Relaxed structures: SrGeNb2O8

Biaxial strain was applied to SrGeNb2O8 in the (001) plane. Positive strain is tensile. Indices refer to the conventional cell of the ordered crystal (C2/m). The atoms and the rest of the lattice relaxed, so that the only stress is the imposed one.

SrGeNb2O8 (C2/m), relaxed in HSE06 (our DFT code):
{"group": "C2/m", "cell": {"a": 8.875, "b": 5.777, "c": 7.15, "beta": 90.09}, "sites": [["Ge", "2c", 0, 0, 0.5], ["Nb", "4i", 0.1409, 0.5, 0.2932], ["O", "4i", 0.2061, 0, 0.5369], ["O", "4i", 0.2153, 0.5, 0.0649], ["O", "8j", 0.022, 0.2295, 0.3108], ["Sr", "2a", 0, 0, 0]]}

SrGeNb2O8 (C2/m), relaxed in N12 (VASP):
{"group": "C2/m", "cell": {"a": 8.8, "b": 5.768, "c": 7.108, "beta": 90.16}, "sites": [["Ge", "2c", 0, 0, 0.5], ["Nb", "4i", 0.1395, 0.5, 0.2926], ["O", "4i", 0.2076, 0, 0.5357], ["O", "4i", 0.2162, 0.5, 0.064], ["O", "8j", 0.0212, 0.2288, 0.3099], ["Sr", "2a", 0, 0, 0]]}

SrGeNb2O8 (C2/m), relaxed in rev-vdW-DF2 (CP2K):
{"group": "C2/m", "cell": {"a": 8.593, "b": 5.878, "c": 7.216, "beta": 92.37}, "sites": [["Ge", "2c", 0, 0, 0.5], ["Nb", "4i", 0.1282, 0.5, 0.29], ["O", "4i", 0.2024, 0.5, 0.0605], ["O", "4i", 0.2187, 0, 0.5221], ["O", "8j", 0.0071, 0.228, 0.3058], ["Sr", "2a", 0, 0, 0]]}

SrGeNb2O8 (C2/m), -1% biaxial strain in the (001) plane, relaxed in HSE06 (our DFT code):
{"group": "C2/m", "cell": {"a": 8.79, "b": 5.717, "c": 7.204, "beta": 90.48}, "sites": [["Ge", "2c", 0, 0, 0.5], ["Nb", "4i", 0.14, 0.5, 0.2941], ["O", "4i", 0.2083, 0, 0.532], ["O", "4i", 0.2144, 0.5, 0.0675], ["O", "8j", 0.0184, 0.2296, 0.3108], ["Sr", "2a", 0, 0, 0]]}

SrGeNb2O8 (C2/m), -1% biaxial strain in the (001) plane, relaxed in PBEsol (our DFT code):
{"group": "C2/m", "cell": {"a": 8.651, "b": 5.737, "c": 7.156, "beta": 91.09}, "sites": [["Ge", "2c", 0, 0, 0.5], ["Nb", "4i", 0.1354, 0.5, 0.2934], ["O", "4i", 0.2123, 0.5, 0.0645], ["O", "4i", 0.2138, 0, 0.5234], ["O", "8j", 0.0117, 0.2291, 0.3075], ["Sr", "2a", 0, 0, 0]]}

SrGeNb2O8 (C2/m), -1% biaxial strain in the (001) plane, relaxed in r2SCAN (our DFT code):
{"group": "C2/m", "cell": {"a": 8.596, "b": 5.743, "c": 7.195, "beta": 91.86}, "sites": [["Ge", "2c", 0, 0, 0.5], ["Nb", "4i", 0.1327, 0.5, 0.2928], ["O", "4i", 0.2064, 0.5, 0.0642], ["O", "4i", 0.2142, 0, 0.5237], ["O", "8j", 0.0095, 0.2284, 0.3094], ["Sr", "2a", 0, 0, 0]]}

SrGeNb2O8 (C2/m), -1% biaxial strain in the (001) plane, relaxed in rev-vdW-DF2 (CP2K):
{"group": "C2/m", "cell": {"a": 8.499, "b": 5.821, "c": 7.247, "beta": 93.14}, "sites": [["Ge", "2c", 0, 0, 0.5], ["Nb", "4i", 0.1259, 0.5, 0.29], ["O", "4i", 0.1987, 0.5, 0.0611], ["O", "4i", 0.2211, 0, 0.5175], ["O", "8j", 0.0014, 0.2284, 0.3053], ["Sr", "2a", 0, 0, 0]]}

SrGeNb2O8 (C2/m), -2% biaxial strain in the (001) plane, relaxed in HSE06 (our DFT code):
{"group": "C2/m", "cell": {"a": 8.702, "b": 5.66, "c": 7.256, "beta": 90.92}, "sites": [["Ge", "2c", 0, 0, 0.5], ["Nb", "4i", 0.139, 0.5, 0.2948], ["O", "4i", 0.2105, 0, 0.5276], ["O", "4i", 0.2128, 0.5, 0.0694], ["O", "8j", 0.0148, 0.2297, 0.3107], ["Sr", "2a", 0, 0, 0]]}

SrGeNb2O8 (C2/m), -2% biaxial strain in the (001) plane, relaxed in PBEsol (our DFT code):
{"group": "C2/m", "cell": {"a": 8.564, "b": 5.679, "c": 7.204, "beta": 91.55}, "sites": [["Ge", "2c", 0, 0, 0.5], ["Nb", "4i", 0.1345, 0.5, 0.2936], ["O", "4i", 0.2102, 0.5, 0.0657], ["O", "4i", 0.2158, 0, 0.5195], ["O", "8j", 0.008, 0.2292, 0.3073], ["Sr", "2a", 0, 0, 0]]}

SrGeNb2O8 (C2/m), -2% biaxial strain in the (001) plane, relaxed in r2SCAN (our DFT code):
{"group": "C2/m", "cell": {"a": 8.51, "b": 5.685, "c": 7.244, "beta": 92.28}, "sites": [["Ge", "2c", 0, 0, 0.5], ["Nb", "4i", 0.1319, 0.5, 0.2931], ["O", "4i", 0.2045, 0.5, 0.0655], ["O", "4i", 0.2161, 0, 0.5197], ["O", "8j", 0.0059, 0.2286, 0.3092], ["Sr", "2a", 0, 0, 0]]}

SrGeNb2O8 (C2/m), -2% biaxial strain in the (001) plane, relaxed in rev-vdW-DF2 (CP2K):
{"group": "C2/m", "cell": {"a": 8.413, "b": 5.762, "c": 7.306, "beta": 93.14}, "sites": [["Ge", "2c", 0, 0, 0.5], ["Nb", "4i", 0.1269, 0.5, 0.2918], ["O", "4i", 0.1997, 0.5, 0.0641], ["O", "4i", 0.2226, 0, 0.5124], ["O", "8j", 0.001, 0.229, 0.6943], ["Sr", "2a", 0, 0, 0]]}

SrGeNb2O8 (C2/m), -3% biaxial strain in the (001) plane, relaxed in HSE06 (our DFT code):
{"group": "C2/m", "cell": {"a": 8.613, "b": 5.602, "c": 7.309, "beta": 91.35}, "sites": [["Ge", "2c", 0, 0, 0.5], ["Nb", "4i", 0.1381, 0.5, 0.2952], ["O", "4i", 0.2109, 0.5, 0.0709], ["O", "4i", 0.2125, 0, 0.5236], ["O", "8j", 0.0112, 0.2299, 0.3105], ["Sr", "2a", 0, 0, 0]]}

SrGeNb2O8 (C2/m), -3% biaxial strain in the (001) plane, relaxed in PBEsol (our DFT code):
{"group": "C2/m", "cell": {"a": 8.477, "b": 5.621, "c": 7.253, "beta": 92.0}, "sites": [["Ge", "2c", 0, 0, 0.5], ["Nb", "4i", 0.1337, 0.5, 0.2937], ["O", "4i", 0.2079, 0.5, 0.0665], ["O", "4i", 0.2176, 0, 0.5159], ["O", "8j", 0.0044, 0.2294, 0.3071], ["Sr", "2a", 0, 0, 0]]}

SrGeNb2O8 (C2/m), -3% biaxial strain in the (001) plane, relaxed in r2SCAN (our DFT code):
{"group": "C2/m", "cell": {"a": 8.423, "b": 5.627, "c": 7.294, "beta": 92.67}, "sites": [["Ge", "2c", 0, 0, 0.5], ["Nb", "4i", 0.1313, 0.5, 0.2934], ["O", "4i", 0.2025, 0.5, 0.0666], ["O", "4i", 0.2179, 0, 0.5159], ["O", "8j", 0.0023, 0.2288, 0.309], ["Sr", "2a", 0, 0, 0]]}

SrGeNb2O8 (C2/m), -3% biaxial strain in the (001) plane, relaxed in N12 (VASP):
{"group": "C2/m", "cell": {"a": 8.535, "b": 5.595, "c": 7.266, "beta": 91.37}, "sites": [["Ge", "2c", 0, 0, 0.5], ["Nb", "4i", 0.1369, 0.5, 0.294], ["O", "4i", 0.2113, 0.5, 0.0689], ["O", "4i", 0.2137, 0, 0.5235], ["O", "8j", 0.0107, 0.229, 0.3096], ["Sr", "2a", 0, 0, 0]]}

SrGeNb2O8 (C2/m), -3% biaxial strain in the (001) plane, relaxed in rev-vdW-DF2 (CP2K):
{"group": "C2/m", "cell": {"a": 8.329, "b": 5.703, "c": 7.363, "beta": 93.6}, "sites": [["Ge", "2c", 0, 0, 0.5], ["Nb", "4i", 0.1261, 0.5, 0.2914], ["O", "4i", 0.1968, 0.5, 0.0645], ["O", "4i", 0.2241, 0, 0.5101], ["O", "8j", 0.0046, 0.229, 0.6947], ["Sr", "2a", 0, 0, 0]]}

SrGeNb2O8 (C2/m), -3% biaxial strain in the (001) plane, other dimensions held, relaxed in HSE06 (our DFT code):
{"group": "C2/m", "cell": {"a": 8.614, "b": 5.602, "c": 7.15, "beta": 90.04}, "sites": [["Ge", "2c", 0, 0, 0.5], ["Nb", "4i", 0.1398, 0.5, 0.2954], ["O", "4i", 0.2128, 0, 0.5207], ["O", "4i", 0.2142, 0.5, 0.0657], ["O", "8j", 0.0115, 0.231, 0.3088], ["Sr", "2a", 0, 0, 0]]}

SrGeNb2O8 (C2/m), -3% biaxial strain in the (001) plane, other dimensions held, relaxed in PBEsol (our DFT code):
{"group": "C2/m", "cell": {"a": 8.477, "b": 5.621, "c": 7.108, "beta": 90.58}, "sites": [["Ge", "2c", 0, 0, 0.5], ["Nb", "4i", 0.1357, 0.5, 0.2946], ["O", "4i", 0.2113, 0.5, 0.0621], ["O", "4i", 0.2179, 0, 0.5126], ["O", "8j", 0.0048, 0.2306, 0.3059], ["Sr", "2a", 0, 0, 0]]}

SrGeNb2O8 (C2/m), -3% biaxial strain in the (001) plane, other dimensions held, relaxed in r2SCAN (our DFT code):
{"group": "C2/m", "cell": {"a": 8.422, "b": 5.627, "c": 7.146, "beta": 91.39}, "sites": [["Ge", "2c", 0, 0, 0.5], ["Nb", "4i", 0.1332, 0.5, 0.2938], ["O", "4i", 0.2057, 0.5, 0.0618], ["O", "4i", 0.2182, 0, 0.5129], ["O", "8j", 0.0027, 0.2299, 0.3077], ["Sr", "2a", 0, 0, 0]]}

SrGeNb2O8 (C2/m), -3% biaxial strain in the (001) plane, other dimensions held, relaxed in rev-vdW-DF2 (CP2K):
{"group": "C2/m", "cell": {"a": 8.326, "b": 5.703, "c": 7.214, "beta": 92.44}, "sites": [["Ge", "2c", 0, 0, 0.5], ["Nb", "4i", 0.1275, 0.5, 0.2913], ["O", "4i", 0.199, 0.5, 0.0592], ["O", "4i", 0.2244, 0, 0.5079], ["O", "8j", 0.0043, 0.2298, 0.6959], ["Sr", "2a", 0, 0, 0]]}
